Relaxed structures from a DFT study of HBr adsorbed on bare Pt(111)

They can include metastable forms and reference structures, such as a clean host or a free molecule. Learned potentials proposed many of the starting structures, and made any amorphous part.

A slab (BrHPt64), relaxed in r2SCAN+rVV10 with the first 32 atoms held:
66
Lattice="11.1024 0 0 -5.5512 9.615 0 0 0 24" pbc="T T F"
Pt 0 1.603 5
Pt 2.776 1.603 5
Pt 5.551 1.603 5
Pt 8.327 1.603 5
Pt -1.388 4.006 5
Pt 1.388 4.006 5
Pt 4.163 4.006 5
Pt 6.939 4.006 5
Pt -2.776 6.41 5
Pt 0 6.41 5
Pt 2.776 6.41 5
Pt 5.551 6.41 5
Pt -4.163 8.814 5
Pt -1.388 8.814 5
Pt 1.388 8.814 5
Pt 4.163 8.814 5
Pt 1.388 0.801 7.266
Pt 4.163 0.801 7.266
Pt 6.939 0.801 7.266
Pt 9.715 0.801 7.266
Pt 0 3.205 7.266
Pt 2.776 3.205 7.266
Pt 5.551 3.205 7.266
Pt 8.327 3.205 7.266
Pt -1.388 5.609 7.266
Pt 1.388 5.609 7.266
Pt 4.163 5.609 7.266
Pt 6.939 5.609 7.266
Pt -2.776 8.012 7.266
Pt 0 8.012 7.266
Pt 2.776 8.012 7.266
Pt 5.551 8.012 7.266
Pt 0.005 0.008 9.5
Pt 2.774 0.004 9.5
Pt 5.552 0.003 9.518
Pt 1.385 2.42 9.498
Pt 4.184 2.394 9.54
Pt 6.94 2.402 9.515
Pt 9.696 2.399 9.536
Pt -2.766 4.811 9.504
Pt 0.01 4.825 9.526
Pt 2.769 4.808 9.502
Pt 5.545 4.811 9.501
Pt -4.157 7.213 9.503
Pt -1.37 7.198 9.528
Pt 4.155 7.206 9.501
Pt 2.771 9.611 9.514
Pt 1.372 7.23 9.568
Pt 0.042 1.609 11.799
Pt 2.733 1.611 11.797
Pt 5.447 1.668 11.794
Pt 8.429 1.664 11.791
Pt -1.362 4.039 11.798
Pt 1.391 4.006 11.81
Pt 4.141 4.046 11.798
Pt 6.942 4.051 11.76
Pt -2.789 6.421 11.798
Pt 2.807 6.379 11.805
Pt 5.56 6.418 11.795
Pt 1.395 8.701 11.792
Pt -4.165 8.812 11.798
Pt -1.431 8.802 11.762
Pt 4.204 8.798 11.764
Pt -0.017 6.38 11.95
H -0.05 6.347 13.489
Br 6.931 0.807 13.705

A slab (BrHPt64), relaxed in r2SCAN+rVV10 with the first 32 atoms held:
66
Lattice="11.1024 0 0 -5.5512 9.615 0 0 0 24" pbc="T T F"
Pt 0 1.603 5
Pt 2.776 1.603 5
Pt 5.551 1.603 5
Pt 8.327 1.603 5
Pt -1.388 4.006 5
Pt 1.388 4.006 5
Pt 4.163 4.006 5
Pt 6.939 4.006 5
Pt -2.776 6.41 5
Pt 0 6.41 5
Pt 2.776 6.41 5
Pt 5.551 6.41 5
Pt -4.163 8.814 5
Pt -1.388 8.814 5
Pt 1.388 8.814 5
Pt 4.163 8.814 5
Pt 1.388 0.801 7.266
Pt 4.163 0.801 7.266
Pt 6.939 0.801 7.266
Pt 9.715 0.801 7.266
Pt 0 3.205 7.266
Pt 2.776 3.205 7.266
Pt 5.551 3.205 7.266
Pt 8.327 3.205 7.266
Pt -1.388 5.609 7.266
Pt 1.388 5.609 7.266
Pt 4.163 5.609 7.266
Pt 6.939 5.609 7.266
Pt -2.776 8.012 7.266
Pt 0 8.012 7.266
Pt 2.776 8.012 7.266
Pt 5.551 8.012 7.266
Pt -1.381 2.423 9.536
Pt 1.387 2.394 9.503
Pt 4.163 2.397 9.503
Pt 6.945 2.396 9.5
Pt -2.775 4.813 9.514
Pt -0.001 4.807 9.516
Pt 2.783 4.811 9.501
Pt 5.552 4.816 9.501
Pt -1.385 7.208 9.518
Pt 1.37 7.198 9.54
Pt 4.169 7.216 9.503
Pt -5.54 9.597 9.526
Pt -2.795 9.605 9.528
Pt 0.006 9.614 9.5
Pt 2.793 9.609 9.498
Pt -4.138 7.215 9.568
Pt 0.018 1.563 11.798
Pt 2.795 1.609 11.798
Pt 5.554 1.604 11.798
Pt 8.315 1.563 11.799
Pt -1.383 3.887 11.791
Pt 1.428 3.981 11.76
Pt 4.169 3.994 11.795
Pt 6.908 3.978 11.764
Pt 2.826 6.409 11.799
Pt 5.512 6.397 11.805
Pt -2.874 6.459 11.791
Pt 0.113 6.468 11.794
Pt 1.42 8.847 11.797
Pt 4.165 8.81 11.81
Pt -1.373 8.857 11.762
Pt -4.176 8.842 11.949
H -4.184 8.877 13.489
Br -1.374 5.616 13.705

A slab (BrHPt64), relaxed in r2SCAN+rVV10 with the first 32 atoms held:
66
Lattice="11.1024 0 0 -5.5512 9.615 0 0 0 24" pbc="T T F"
Pt 0 1.603 5
Pt 2.776 1.603 5
Pt 5.551 1.603 5
Pt 8.327 1.603 5
Pt -1.388 4.006 5
Pt 1.388 4.006 5
Pt 4.163 4.006 5
Pt 6.939 4.006 5
Pt -2.776 6.41 5
Pt 0 6.41 5
Pt 2.776 6.41 5
Pt 5.551 6.41 5
Pt -4.163 8.814 5
Pt -1.388 8.814 5
Pt 1.388 8.814 5
Pt 4.163 8.814 5
Pt 1.388 0.801 7.266
Pt 4.163 0.801 7.266
Pt 6.939 0.801 7.266
Pt 9.715 0.801 7.266
Pt 0 3.205 7.266
Pt 2.776 3.205 7.266
Pt 5.551 3.205 7.266
Pt 8.327 3.205 7.266
Pt -1.388 5.609 7.266
Pt 1.388 5.609 7.266
Pt 4.163 5.609 7.266
Pt 6.939 5.609 7.266
Pt -2.776 8.012 7.266
Pt 0 8.012 7.266
Pt 2.776 8.012 7.266
Pt 5.551 8.012 7.266
Pt 1.384 2.401 9.501
Pt 4.168 2.402 9.505
Pt 6.942 2.399 9.503
Pt 9.71 2.398 9.494
Pt -2.78 4.818 9.521
Pt 0.006 4.821 9.515
Pt 2.775 4.812 9.505
Pt 5.546 4.805 9.505
Pt -4.157 7.202 9.522
Pt -1.388 7.211 9.513
Pt 1.379 7.221 9.55
Pt 4.16 7.217 9.503
Pt -2.761 9.613 9.515
Pt 0.004 9.603 9.549
Pt 2.761 9.607 9.521
Pt 5.543 9.614 9.495
Pt 0.002 1.605 11.794
Pt 2.767 1.624 11.79
Pt 5.553 1.63 11.794
Pt 8.337 1.606 11.795
Pt -1.385 3.966 11.767
Pt 1.401 3.989 11.79
Pt 4.163 4.006 11.798
Pt 6.922 3.983 11.787
Pt -2.824 6.383 11.809
Pt 0.048 6.392 11.813
Pt 2.799 6.398 11.794
Pt 5.522 6.409 11.787
Pt -4.198 8.837 11.767
Pt 4.17 8.822 11.795
Pt -1.38 8.866 11.812
Pt 1.428 8.838 11.918
H 1.475 8.863 13.458
Br -1.508 7.144 13.857

A slab (BrHPt64), relaxed in r2SCAN+rVV10 with the first 32 atoms held:
66
Lattice="11.1024 0 0 -5.5512 9.615 0 0 0 24" pbc="T T F"
Pt 0 1.603 5
Pt 2.776 1.603 5
Pt 5.551 1.603 5
Pt 8.327 1.603 5
Pt -1.388 4.006 5
Pt 1.388 4.006 5
Pt 4.163 4.006 5
Pt 6.939 4.006 5
Pt -2.776 6.41 5
Pt 0 6.41 5
Pt 2.776 6.41 5
Pt 5.551 6.41 5
Pt -4.163 8.814 5
Pt -1.388 8.814 5
Pt 1.388 8.814 5
Pt 4.163 8.814 5
Pt 1.388 0.801 7.266
Pt 4.163 0.801 7.266
Pt 6.939 0.801 7.266
Pt 9.715 0.801 7.266
Pt 0 3.205 7.266
Pt 2.776 3.205 7.266
Pt 5.551 3.205 7.266
Pt 8.327 3.205 7.266
Pt -1.388 5.609 7.266
Pt 1.388 5.609 7.266
Pt 4.163 5.609 7.266
Pt 6.939 5.609 7.266
Pt -2.776 8.012 7.266
Pt 0 8.012 7.266
Pt 2.776 8.012 7.266
Pt 5.551 8.012 7.266
Pt 0.006 0.004 9.498
Pt -1.381 2.406 9.498
Pt 1.383 2.401 9.5
Pt 4.159 2.404 9.501
Pt 6.95 2.409 9.499
Pt -2.772 4.817 9.526
Pt 0.001 4.836 9.543
Pt 2.774 4.803 9.501
Pt 5.553 4.808 9.506
Pt -4.153 7.21 9.526
Pt -1.401 7.203 9.543
Pt 1.382 7.213 9.515
Pt 4.174 7.218 9.5
Pt -2.751 9.602 9.543
Pt -0.001 9.609 9.515
Pt 2.755 9.603 9.539
Pt 0.006 1.605 11.808
Pt 2.754 1.639 11.8
Pt 5.552 1.645 11.761
Pt 8.357 1.64 11.799
Pt -1.4 3.964 11.8
Pt 1.409 3.97 11.8
Pt 4.171 4.011 11.796
Pt 6.933 4 11.796
Pt 0.007 6.298 11.8
Pt 2.813 6.389 11.761
Pt 5.543 6.408 11.796
Pt -4.206 8.824 11.8
Pt 4.211 8.821 11.8
Pt -1.481 8.875 11.8
Pt 1.502 8.88 11.794
Pt -2.818 6.385 11.893
H -2.874 6.353 13.435
Br 0.048 8.04 13.709

A slab (BrHPt64), relaxed in r2SCAN+rVV10 with the first 32 atoms held:
66
Lattice="11.1024 0 0 -5.5512 9.615 0 0 0 24" pbc="T T F"
Pt 0 1.603 5
Pt 2.776 1.603 5
Pt 5.551 1.603 5
Pt 8.327 1.603 5
Pt -1.388 4.006 5
Pt 1.388 4.006 5
Pt 4.163 4.006 5
Pt 6.939 4.006 5
Pt -2.776 6.41 5
Pt 0 6.41 5
Pt 2.776 6.41 5
Pt 5.551 6.41 5
Pt -4.163 8.814 5
Pt -1.388 8.814 5
Pt 1.388 8.814 5
Pt 4.163 8.814 5
Pt 1.388 0.801 7.266
Pt 4.163 0.801 7.266
Pt 6.939 0.801 7.266
Pt 9.715 0.801 7.266
Pt 0 3.205 7.266
Pt 2.776 3.205 7.266
Pt 5.551 3.205 7.266
Pt 8.327 3.205 7.266
Pt -1.388 5.609 7.266
Pt 1.388 5.609 7.266
Pt 4.163 5.609 7.266
Pt 6.939 5.609 7.266
Pt -2.776 8.012 7.266
Pt 0 8.012 7.266
Pt 2.776 8.012 7.266
Pt 5.551 8.012 7.266
Pt -0.004 0.008 9.501
Pt 5.55 0.004 9.518
Pt 8.329 0.005 9.5
Pt -1.383 2.421 9.498
Pt 1.408 2.399 9.537
Pt 4.163 2.403 9.516
Pt 6.919 2.395 9.54
Pt -2.769 4.809 9.502
Pt -0.01 4.826 9.527
Pt 2.766 4.811 9.504
Pt 5.558 4.812 9.501
Pt -4.155 7.207 9.501
Pt 1.37 7.199 9.528
Pt 4.156 7.213 9.503
Pt -2.771 9.612 9.515
Pt -1.372 7.23 9.568
Pt -0.04 1.611 11.799
Pt 8.372 1.612 11.796
Pt 2.675 1.665 11.792
Pt 5.657 1.67 11.795
Pt -1.391 4.008 11.81
Pt 1.363 4.039 11.799
Pt 6.963 4.049 11.798
Pt 4.162 4.053 11.76
Pt -2.805 6.381 11.805
Pt 2.791 6.422 11.798
Pt 5.544 6.419 11.795
Pt -1.395 8.702 11.792
Pt -4.203 8.8 11.764
Pt 1.432 8.803 11.761
Pt 4.167 8.814 11.798
Pt 0.019 6.382 11.951
H 0.055 6.351 13.491
Br 4.175 0.806 13.706

A slab (BrHPt64), relaxed in r2SCAN+rVV10 with the first 32 atoms held:
66
Lattice="11.1024 0 0 -5.5512 9.615 0 0 0 24" pbc="T T F"
Pt 0 1.603 5
Pt 2.776 1.603 5
Pt 5.551 1.603 5
Pt 8.327 1.603 5
Pt -1.388 4.006 5
Pt 1.388 4.006 5
Pt 4.163 4.006 5
Pt 6.939 4.006 5
Pt -2.776 6.41 5
Pt 0 6.41 5
Pt 2.776 6.41 5
Pt 5.551 6.41 5
Pt -4.163 8.814 5
Pt -1.388 8.814 5
Pt 1.388 8.814 5
Pt 4.163 8.814 5
Pt 1.388 0.801 7.266
Pt 4.163 0.801 7.266
Pt 6.939 0.801 7.266
Pt 9.715 0.801 7.266
Pt 0 3.205 7.266
Pt 2.776 3.205 7.266
Pt 5.551 3.205 7.266
Pt 8.327 3.205 7.266
Pt -1.388 5.609 7.266
Pt 1.388 5.609 7.266
Pt 4.163 5.609 7.266
Pt 6.939 5.609 7.266
Pt -2.776 8.012 7.266
Pt 0 8.012 7.266
Pt 2.776 8.012 7.266
Pt 5.551 8.012 7.266
Pt -0.002 0.007 9.518
Pt 2.769 -0.001 9.514
Pt 5.554 0.01 9.5
Pt 8.323 0.007 9.5
Pt -1.369 2.397 9.54
Pt 1.387 2.406 9.516
Pt 4.142 2.401 9.536
Pt 6.934 2.423 9.499
Pt -0.008 4.814 9.501
Pt 2.784 4.814 9.504
Pt 5.559 4.828 9.527
Pt 8.319 4.81 9.502
Pt -1.397 7.208 9.501
Pt 1.393 7.215 9.504
Pt 4.18 7.201 9.529
Pt 6.923 7.233 9.567
Pt 5.589 1.614 11.798
Pt 8.281 1.616 11.797
Pt -0.107 1.673 11.797
Pt 2.873 1.67 11.793
Pt 4.186 4.042 11.797
Pt 6.939 4.01 11.811
Pt -1.414 4.05 11.798
Pt 1.386 4.057 11.761
Pt -2.749 6.383 11.804
Pt 0.004 6.423 11.795
Pt 2.758 6.426 11.798
Pt -4.162 8.703 11.793
Pt -1.352 8.803 11.763
Pt 1.382 8.819 11.798
Pt 4.116 8.807 11.763
Pt 5.529 6.383 11.949
H 5.494 6.348 13.489
Br 1.378 0.805 13.704

A slab (BrHPt64), relaxed in r2SCAN+rVV10 with the first 32 atoms held:
66
Lattice="11.1024 0 0 -5.5512 9.615 0 0 0 24" pbc="T T F"
Pt 0 1.603 5
Pt 2.776 1.603 5
Pt 5.551 1.603 5
Pt 8.327 1.603 5
Pt -1.388 4.006 5
Pt 1.388 4.006 5
Pt 4.163 4.006 5
Pt 6.939 4.006 5
Pt -2.776 6.41 5
Pt 0 6.41 5
Pt 2.776 6.41 5
Pt 5.551 6.41 5
Pt -4.163 8.814 5
Pt -1.388 8.814 5
Pt 1.388 8.814 5
Pt 4.163 8.814 5
Pt 1.388 0.801 7.266
Pt 4.163 0.801 7.266
Pt 6.939 0.801 7.266
Pt 9.715 0.801 7.266
Pt 0 3.205 7.266
Pt 2.776 3.205 7.266
Pt 5.551 3.205 7.266
Pt 8.327 3.205 7.266
Pt -1.388 5.609 7.266
Pt 1.388 5.609 7.266
Pt 4.163 5.609 7.266
Pt 6.939 5.609 7.266
Pt -2.776 8.012 7.266
Pt 0 8.012 7.266
Pt 2.776 8.012 7.266
Pt 5.551 8.012 7.266
Pt 8.336 0.001 9.5
Pt -1.385 2.401 9.5
Pt 1.39 2.427 9.539
Pt 4.164 2.397 9.501
Pt 6.944 2.41 9.503
Pt -2.777 4.831 9.528
Pt 0.004 4.807 9.518
Pt 2.775 4.81 9.516
Pt 5.559 4.815 9.504
Pt -4.143 7.212 9.526
Pt 1.383 7.21 9.515
Pt 4.149 7.198 9.537
Pt -5.538 9.604 9.499
Pt -2.778 9.61 9.502
Pt -0.008 9.611 9.5
Pt -1.379 7.189 9.568
Pt -0.013 1.563 11.797
Pt 2.799 1.565 11.798
Pt 5.563 1.608 11.795
Pt 8.326 1.604 11.798
Pt 1.393 3.886 11.794
Pt -1.419 3.976 11.762
Pt 4.204 3.987 11.761
Pt 6.942 3.99 11.798
Pt 5.593 6.418 11.798
Pt -0.095 6.473 11.792
Pt 2.882 6.468 11.792
Pt -4.161 8.818 11.81
Pt 4.191 8.849 11.799
Pt -1.398 8.858 11.805
Pt 1.395 8.858 11.763
Pt -2.81 6.411 11.95
H -2.863 6.403 13.489
Br 1.387 5.603 13.706

A slab (BrHPt64), relaxed in r2SCAN+rVV10 with the first 32 atoms held:
66
Lattice="11.1024 0 0 -5.5512 9.615 0 0 0 24" pbc="T T F"
Pt 0 1.603 5
Pt 2.776 1.603 5
Pt 5.551 1.603 5
Pt 8.327 1.603 5
Pt -1.388 4.006 5
Pt 1.388 4.006 5
Pt 4.163 4.006 5
Pt 6.939 4.006 5
Pt -2.776 6.41 5
Pt 0 6.41 5
Pt 2.776 6.41 5
Pt 5.551 6.41 5
Pt -4.163 8.814 5
Pt -1.388 8.814 5
Pt 1.388 8.814 5
Pt 4.163 8.814 5
Pt 1.388 0.801 7.266
Pt 4.163 0.801 7.266
Pt 6.939 0.801 7.266
Pt 9.715 0.801 7.266
Pt 0 3.205 7.266
Pt 2.776 3.205 7.266
Pt 5.551 3.205 7.266
Pt 8.327 3.205 7.266
Pt -1.388 5.609 7.266
Pt 1.388 5.609 7.266
Pt 4.163 5.609 7.266
Pt 6.939 5.609 7.266
Pt -2.776 8.012 7.266
Pt 0 8.012 7.266
Pt 2.776 8.012 7.266
Pt 5.551 8.012 7.266
Pt 8.33 0.016 9.499
Pt -1.398 2.42 9.526
Pt 1.378 2.407 9.504
Pt 4.169 2.407 9.501
Pt 6.945 2.404 9.502
Pt -0.018 4.794 9.528
Pt 2.768 4.809 9.503
Pt 5.559 4.802 9.501
Pt -4.159 7.207 9.515
Pt -1.389 7.214 9.518
Pt 1.389 7.215 9.5
Pt 4.159 7.219 9.501
Pt -5.532 9.609 9.536
Pt -2.777 9.613 9.516
Pt -0.021 9.605 9.54
Pt -2.76 4.826 9.568
Pt -0.026 1.634 11.798
Pt 2.772 1.647 11.761
Pt 5.573 1.642 11.799
Pt 8.323 1.602 11.81
Pt 1.401 4.017 11.798
Pt 4.154 4.014 11.795
Pt 6.907 3.975 11.805
Pt -2.783 6.296 11.792
Pt 0.043 6.398 11.762
Pt 2.777 6.408 11.798
Pt 5.51 6.394 11.764
Pt 1.43 8.822 11.798
Pt 4.121 8.82 11.799
Pt -4.266 8.875 11.791
Pt -1.284 8.879 11.794
Pt -1.371 3.976 11.949
H -1.337 3.939 13.488
Br -2.768 8.017 13.704

A slab (BrHPt64), relaxed in r2SCAN+rVV10 with the first 32 atoms held:
66
Lattice="11.1024 0 0 -5.5512 9.615 0 0 0 24" pbc="T T F"
Pt 0 1.603 5
Pt 2.776 1.603 5
Pt 5.551 1.603 5
Pt 8.327 1.603 5
Pt -1.388 4.006 5
Pt 1.388 4.006 5
Pt 4.163 4.006 5
Pt 6.939 4.006 5
Pt -2.776 6.41 5
Pt 0 6.41 5
Pt 2.776 6.41 5
Pt 5.551 6.41 5
Pt -4.163 8.814 5
Pt -1.388 8.814 5
Pt 1.388 8.814 5
Pt 4.163 8.814 5
Pt 1.388 0.801 7.266
Pt 4.163 0.801 7.266
Pt 6.939 0.801 7.266
Pt 9.715 0.801 7.266
Pt 0 3.205 7.266
Pt 2.776 3.205 7.266
Pt 5.551 3.205 7.266
Pt 8.327 3.205 7.266
Pt -1.388 5.609 7.266
Pt 1.388 5.609 7.266
Pt 4.163 5.609 7.266
Pt 6.939 5.609 7.266
Pt -2.776 8.012 7.266
Pt 0 8.012 7.266
Pt 2.776 8.012 7.266
Pt 5.551 8.012 7.266
Pt 8.307 0.001 9.526
Pt 1.379 2.404 9.5
Pt 4.172 2.4 9.501
Pt 6.941 2.398 9.502
Pt 9.702 2.393 9.499
Pt -2.777 4.831 9.54
Pt -0.003 4.805 9.5
Pt 2.771 4.813 9.503
Pt 5.551 4.801 9.501
Pt -4.163 7.213 9.516
Pt -1.391 7.211 9.518
Pt 1.39 7.234 9.528
Pt 4.156 7.218 9.504
Pt -5.537 9.601 9.536
Pt -2.77 9.613 9.515
Pt -0.008 9.592 9.568
Pt -0.027 1.637 11.799
Pt 2.769 1.646 11.764
Pt 5.562 1.646 11.805
Pt 8.325 1.606 11.81
Pt -1.373 3.966 11.797
Pt 1.39 4.007 11.798
Pt 4.152 4.011 11.795
Pt 6.915 3.967 11.798
Pt -2.78 6.287 11.794
Pt 0.032 6.379 11.762
Pt 2.773 6.394 11.798
Pt 5.511 6.391 11.76
Pt 4.122 8.821 11.798
Pt -4.268 8.873 11.791
Pt -1.294 8.877 11.792
Pt 1.421 8.815 11.949
H 1.467 8.803 13.489
Br -2.777 8.002 13.705

A slab (BrHPt64), relaxed in r2SCAN+rVV10 with the first 32 atoms held:
66
Lattice="11.1024 0 0 -5.5512 9.615 0 0 0 24" pbc="T T F"
Pt 0 1.603 5
Pt 2.776 1.603 5
Pt 5.551 1.603 5
Pt 8.327 1.603 5
Pt -1.388 4.006 5
Pt 1.388 4.006 5
Pt 4.163 4.006 5
Pt 6.939 4.006 5
Pt -2.776 6.41 5
Pt 0 6.41 5
Pt 2.776 6.41 5
Pt 5.551 6.41 5
Pt -4.163 8.814 5
Pt -1.388 8.814 5
Pt 1.388 8.814 5
Pt 4.163 8.814 5
Pt 1.388 0.801 7.266
Pt 4.163 0.801 7.266
Pt 6.939 0.801 7.266
Pt 9.715 0.801 7.266
Pt 0 3.205 7.266
Pt 2.776 3.205 7.266
Pt 5.551 3.205 7.266
Pt 8.327 3.205 7.266
Pt -1.388 5.609 7.266
Pt 1.388 5.609 7.266
Pt 4.163 5.609 7.266
Pt 6.939 5.609 7.266
Pt -2.776 8.012 7.266
Pt 0 8.012 7.266
Pt 2.776 8.012 7.266
Pt 5.551 8.012 7.266
Pt 0.003 0.016 9.499
Pt -1.381 2.405 9.502
Pt 1.378 2.42 9.525
Pt 4.154 2.407 9.504
Pt 6.945 2.408 9.501
Pt -2.767 4.803 9.501
Pt 2.758 4.794 9.528
Pt 5.544 4.809 9.503
Pt -4.168 7.219 9.501
Pt -1.383 7.207 9.515
Pt 1.387 7.214 9.518
Pt 4.165 7.215 9.501
Pt -2.756 9.609 9.536
Pt -0.001 9.614 9.515
Pt 2.756 9.605 9.539
Pt 0.016 4.826 9.568
Pt -0.003 1.603 11.81
Pt 2.75 1.635 11.798
Pt 5.549 1.648 11.76
Pt 8.35 1.643 11.798
Pt -1.42 3.976 11.805
Pt 4.177 4.017 11.798
Pt 6.931 4.014 11.795
Pt -0.008 6.298 11.792
Pt -2.816 6.395 11.764
Pt 2.82 6.399 11.762
Pt 5.553 6.409 11.798
Pt -4.205 8.82 11.799
Pt 4.206 8.822 11.798
Pt -1.49 8.876 11.791
Pt 1.492 8.88 11.793
Pt 1.405 3.978 11.948
H 1.438 3.941 13.487
Br 0.009 8.017 13.704

A slab (BrHPt64), relaxed in r2SCAN+rVV10 with the first 32 atoms held:
66
Lattice="11.1024 0 0 -5.5512 9.615 0 0 0 24" pbc="T T F"
Pt 0 1.603 5
Pt 2.776 1.603 5
Pt 5.551 1.603 5
Pt 8.327 1.603 5
Pt -1.388 4.006 5
Pt 1.388 4.006 5
Pt 4.163 4.006 5
Pt 6.939 4.006 5
Pt -2.776 6.41 5
Pt 0 6.41 5
Pt 2.776 6.41 5
Pt 5.551 6.41 5
Pt -4.163 8.814 5
Pt -1.388 8.814 5
Pt 1.388 8.814 5
Pt 4.163 8.814 5
Pt 1.388 0.801 7.266
Pt 4.163 0.801 7.266
Pt 6.939 0.801 7.266
Pt 9.715 0.801 7.266
Pt 0 3.205 7.266
Pt 2.776 3.205 7.266
Pt 5.551 3.205 7.266
Pt 8.327 3.205 7.266
Pt -1.388 5.609 7.266
Pt 1.388 5.609 7.266
Pt 4.163 5.609 7.266
Pt 6.939 5.609 7.266
Pt -2.776 8.012 7.266
Pt 0 8.012 7.266
Pt 2.776 8.012 7.266
Pt 5.551 8.012 7.266
Pt 2.775 0.001 9.509
Pt 8.328 -0.001 9.511
Pt 1.387 2.402 9.508
Pt 4.165 2.403 9.509
Pt 6.942 2.402 9.504
Pt 9.713 2.403 9.505
Pt -2.775 4.816 9.524
Pt 0.002 4.806 9.509
Pt 2.776 4.809 9.509
Pt 5.55 4.807 9.509
Pt -4.156 7.207 9.523
Pt -1.395 7.206 9.524
Pt 1.388 7.213 9.505
Pt 4.163 7.214 9.505
Pt 0.003 9.613 9.504
Pt 5.549 9.613 9.504
Pt 0.001 1.6 11.791
Pt 2.776 1.606 11.792
Pt 5.553 1.601 11.79
Pt 8.328 1.599 11.792
Pt -1.375 3.988 11.785
Pt 1.394 4.003 11.792
Pt 4.161 4.003 11.792
Pt 6.928 3.988 11.781
Pt -2.771 6.407 11.844
Pt 0.022 6.407 11.785
Pt 2.778 6.41 11.791
Pt 5.532 6.408 11.784
Pt -4.171 8.831 11.784
Pt -1.378 8.832 11.781
Pt 1.391 8.814 11.792
Pt 4.162 8.814 11.794
Br -2.853 6.455 14.525
H -4.088 7.182 14.474

A slab (BrHPt64), relaxed in r2SCAN+rVV10 with the first 32 atoms held:
66
Lattice="11.1024 0 0 -5.5512 9.615 0 0 0 24" pbc="T T F"
Pt 0 1.603 5
Pt 2.776 1.603 5
Pt 5.551 1.603 5
Pt 8.327 1.603 5
Pt -1.388 4.006 5
Pt 1.388 4.006 5
Pt 4.163 4.006 5
Pt 6.939 4.006 5
Pt -2.776 6.41 5
Pt 0 6.41 5
Pt 2.776 6.41 5
Pt 5.551 6.41 5
Pt -4.163 8.814 5
Pt -1.388 8.814 5
Pt 1.388 8.814 5
Pt 4.163 8.814 5
Pt 1.388 0.801 7.266
Pt 4.163 0.801 7.266
Pt 6.939 0.801 7.266
Pt 9.715 0.801 7.266
Pt 0 3.205 7.266
Pt 2.776 3.205 7.266
Pt 5.551 3.205 7.266
Pt 8.327 3.205 7.266
Pt -1.388 5.609 7.266
Pt 1.388 5.609 7.266
Pt 4.163 5.609 7.266
Pt 6.939 5.609 7.266
Pt -2.776 8.012 7.266
Pt 0 8.012 7.266
Pt 2.776 8.012 7.266
Pt 5.551 8.012 7.266
Pt 5.561 0.001 9.501
Pt -1.386 2.427 9.539
Pt 1.388 2.397 9.501
Pt 4.169 2.41 9.503
Pt 6.942 2.401 9.5
Pt -2.772 4.808 9.518
Pt 0 4.81 9.515
Pt 2.784 4.815 9.504
Pt 5.549 4.83 9.528
Pt -1.393 7.21 9.515
Pt 1.374 7.198 9.536
Pt 4.184 7.212 9.527
Pt -2.783 9.611 9.501
Pt 2.789 9.604 9.499
Pt 5.55 9.609 9.502
Pt 6.948 7.189 9.568
Pt 0.025 1.564 11.798
Pt 2.788 1.608 11.795
Pt 5.55 1.603 11.798
Pt 8.313 1.562 11.797
Pt -1.383 3.884 11.793
Pt 1.429 3.988 11.76
Pt 4.167 3.991 11.798
Pt 6.908 3.976 11.762
Pt 2.818 6.418 11.798
Pt -2.868 6.474 11.792
Pt 0.105 6.469 11.791
Pt 1.415 8.848 11.799
Pt 4.166 8.818 11.811
Pt -4.173 8.858 11.805
Pt -1.38 8.858 11.764
Pt 5.519 6.411 11.95
H 5.472 6.401 13.489
Br -1.384 5.597 13.704

A slab (BrHPt64), relaxed in rev-vdW-DF2 with the first 32 atoms held:
66
Lattice="11.1835 0 0 -5.5917 9.6852 0 0 0 24.1752" pbc="T T F"
Pt 0 1.615 5.037
Pt 2.796 1.615 5.037
Pt 5.591 1.615 5.037
Pt 8.388 1.615 5.037
Pt -1.398 4.035 5.037
Pt 1.398 4.035 5.037
Pt 4.193 4.035 5.037
Pt 6.99 4.035 5.037
Pt -2.796 6.457 5.037
Pt 0 6.457 5.037
Pt 2.796 6.457 5.037
Pt 5.592 6.457 5.037
Pt -4.193 8.878 5.037
Pt -1.398 8.878 5.037
Pt 1.398 8.878 5.037
Pt 4.193 8.878 5.037
Pt 1.398 0.807 7.319
Pt 4.193 0.807 7.319
Pt 6.99 0.807 7.319
Pt 9.786 0.807 7.319
Pt 0 3.228 7.319
Pt 2.796 3.228 7.319
Pt 5.592 3.228 7.319
Pt 8.388 3.228 7.319
Pt -1.398 5.65 7.319
Pt 1.398 5.65 7.319
Pt 4.193 5.65 7.319
Pt 6.99 5.65 7.319
Pt -2.796 8.07 7.319
Pt 0 8.07 7.319
Pt 2.796 8.07 7.319
Pt 5.592 8.07 7.319
Pt 8.37 -0.001 9.592
Pt 1.391 2.421 9.57
Pt 4.201 2.417 9.57
Pt 6.992 2.416 9.571
Pt 9.775 2.412 9.568
Pt -0.002 4.84 9.569
Pt 2.792 4.847 9.572
Pt 5.592 4.836 9.57
Pt -2.797 4.863 9.606
Pt -4.193 7.265 9.585
Pt -1.4 7.264 9.587
Pt 1.4 7.284 9.595
Pt 4.187 7.269 9.573
Pt -5.579 9.673 9.603
Pt -2.791 9.683 9.584
Pt -0.006 9.665 9.631
Pt 2.791 1.656 11.849
Pt 0.031 6.426 11.847
Pt 5.554 6.436 11.846
Pt -0.023 1.645 11.881
Pt 8.388 1.618 11.887
Pt 5.602 1.654 11.884
Pt -1.383 3.997 11.879
Pt 1.401 4.035 11.879
Pt 4.185 4.039 11.877
Pt 6.969 3.998 11.88
Pt -2.799 6.34 11.878
Pt 2.795 6.44 11.879
Pt -4.292 8.933 11.875
Pt -1.31 8.937 11.875
Pt 4.158 8.883 11.88
Pt 1.431 8.878 12.016
H 1.475 8.87 13.573
Br -2.797 8.06 13.816
